Relaxed structures: Na2NiH4

In Na2NiH4, one Ni atom in 9 was replaced by Zn or Pd. All runs used one cell of 63 atoms, in which the atoms and the lattice relaxed.

Na2NiH4 (I4/mmm), relaxed in r2SCAN:
{"group": "I4/mmm", "cell": {"a": 3.444, "c": 11.33}, "sites": [["H", "4c", 0, 0.5, 0], ["H", "4e", 0, 0, 0.1415], ["Na", "4e", 0, 0, 0.3607], ["Ni", "2a", 0, 0, 0]]}

Na2NiH4 (I4/mmm), relaxed in r2SCAN+rVV10:
{"group": "I4/mmm", "cell": {"a": 3.433, "c": 11.251}, "sites": [["H", "4c", 0, 0.5, 0], ["H", "4e", 0, 0, 0.1426], ["Na", "4e", 0, 0, 0.3599], ["Ni", "2a", 0, 0, 0]]}

Zn substituting for Ni in Na2NiH4 (I4/mmm), 1 in 9, relaxed in r2SCAN:
{"group": "I4/mmm", "cell": {"a": 10.396, "c": 11.384}, "sites": [["H", "4c", 0, 0.5, 0], ["H", "4e", 0, 0, 0.1671], ["H", "8i", 0, 0.175, 0], ["H", "8j", 0, 0.1678, 0.5], ["H", "16l", 0.1658, 0.3336, 0.5], ["H", "16m", 0.1679, 0.1679, 0.3602], ["H", "16n", 0, 0.3364, 0.1412], ["Na", "4e", 0, 0, 0.3639], ["Na", "16m", 0.1671, 0.1671, 0.1406], ["Na", "16n", 0, 0.3334, 0.3614], ["Ni", "8h", 0.1674, 0.1674, 0.5], ["Ni", "8i", 0, 0.335, 0], ["Zn", "2a", 0, 0, 0]]}

Zn substituting for Ni in Na2NiH4 (I4/mmm), 1 in 9, relaxed in PBEsol:
{"group": "I4/mmm", "cell": {"a": 10.361, "c": 11.473}, "sites": [["H", "4c", 0, 0.5, 0], ["H", "4e", 0, 0, 0.1652], ["H", "8i", 0, 0.1758, 0], ["H", "8j", 0, 0.1676, 0.5], ["H", "16l", 0.1656, 0.3335, 0.5], ["H", "16m", 0.1678, 0.1678, 0.3616], ["H", "16n", 0, 0.3362, 0.1396], ["Na", "4e", 0, 0, 0.3628], ["Na", "16m", 0.1672, 0.1672, 0.1407], ["Na", "16n", 0, 0.3333, 0.3609], ["Ni", "8h", 0.1672, 0.1672, 0.5], ["Ni", "8i", 0, 0.3351, 0], ["Zn", "2a", 0, 0, 0]]}

Zn substituting for Ni in Na2NiH4 (I4/mmm), 1 in 9, relaxed in r2SCAN+rVV10:
{"group": "I4/mmm", "cell": {"a": 10.359, "c": 11.314}, "sites": [["H", "4c", 0, 0.5, 0], ["H", "4e", 0, 0, 0.1675], ["H", "8i", 0, 0.1749, 0], ["H", "8j", 0, 0.1678, 0.5], ["H", "16l", 0.1658, 0.3336, 0.5], ["H", "16m", 0.1679, 0.1679, 0.3593], ["H", "16n", 0, 0.3363, 0.1422], ["Na", "4e", 0, 0, 0.3636], ["Na", "16m", 0.167, 0.167, 0.1414], ["Na", "16n", 0, 0.3333, 0.3605], ["Ni", "8h", 0.1674, 0.1674, 0.5], ["Ni", "8i", 0, 0.335, 0], ["Zn", "2a", 0, 0, 0]]}

Pd substituting for Ni in Na2NiH4 (I4/mmm), 1 in 9, relaxed in r2SCAN:
{"group": "I4/mmm", "cell": {"a": 10.411, "c": 11.35}, "sites": [["H", "4c", 0, 0.5, 0], ["H", "4e", 0, 0, 0.1526], ["H", "8i", 0, 0.1787, 0], ["H", "8j", 0, 0.1663, 0.5], ["H", "16l", 0.1654, 0.3326, 0.5], ["H", "16m", 0.1666, 0.1666, 0.3588], ["H", "16n", 0, 0.3356, 0.1411], ["Na", "4e", 0, 0, 0.3619], ["Na", "16m", 0.1689, 0.1689, 0.1395], ["Na", "16n", 0, 0.3325, 0.3609], ["Ni", "8h", 0.1663, 0.1663, 0.5], ["Ni", "8i", 0, 0.3366, 0], ["Pd", "2a", 0, 0, 0]]}

Pd substituting for Ni in Na2NiH4 (I4/mmm), 1 in 9, relaxed in PBEsol:
{"group": "I4/mmm", "cell": {"a": 10.379, "c": 11.42}, "sites": [["H", "4c", 0, 0.5, 0], ["H", "4e", 0, 0, 0.1507], ["H", "8i", 0, 0.1771, 0], ["H", "8j", 0, 0.1664, 0.5], ["H", "16l", 0.1656, 0.3329, 0.5], ["H", "16m", 0.1665, 0.1665, 0.3601], ["H", "16n", 0, 0.3352, 0.1398], ["Na", "4e", 0, 0, 0.3615], ["Na", "16m", 0.1691, 0.1691, 0.1401], ["Na", "16n", 0, 0.3327, 0.3606], ["Ni", "8h", 0.1663, 0.1663, 0.5], ["Ni", "8i", 0, 0.3364, 0], ["Pd", "2a", 0, 0, 0]]}

Pd substituting for Ni in Na2NiH4 (I4/mmm), 1 in 9, relaxed in r2SCAN+rVV10:
{"group": "I4/mmm", "cell": {"a": 10.376, "c": 11.273}, "sites": [["H", "4c", 0, 0.5, 0], ["H", "4e", 0, 0, 0.1536], ["H", "8i", 0, 0.1785, 0], ["H", "8j", 0, 0.1664, 0.5], ["H", "16l", 0.1654, 0.3326, 0.5], ["H", "16m", 0.1666, 0.1666, 0.3578], ["H", "16n", 0, 0.3356, 0.1421], ["Na", "4e", 0, 0, 0.3613], ["Na", "16m", 0.1688, 0.1688, 0.1404], ["Na", "16n", 0, 0.3325, 0.36], ["Ni", "8h", 0.1663, 0.1663, 0.5], ["Ni", "8i", 0, 0.3366, 0], ["Pd", "2a", 0, 0, 0]]}
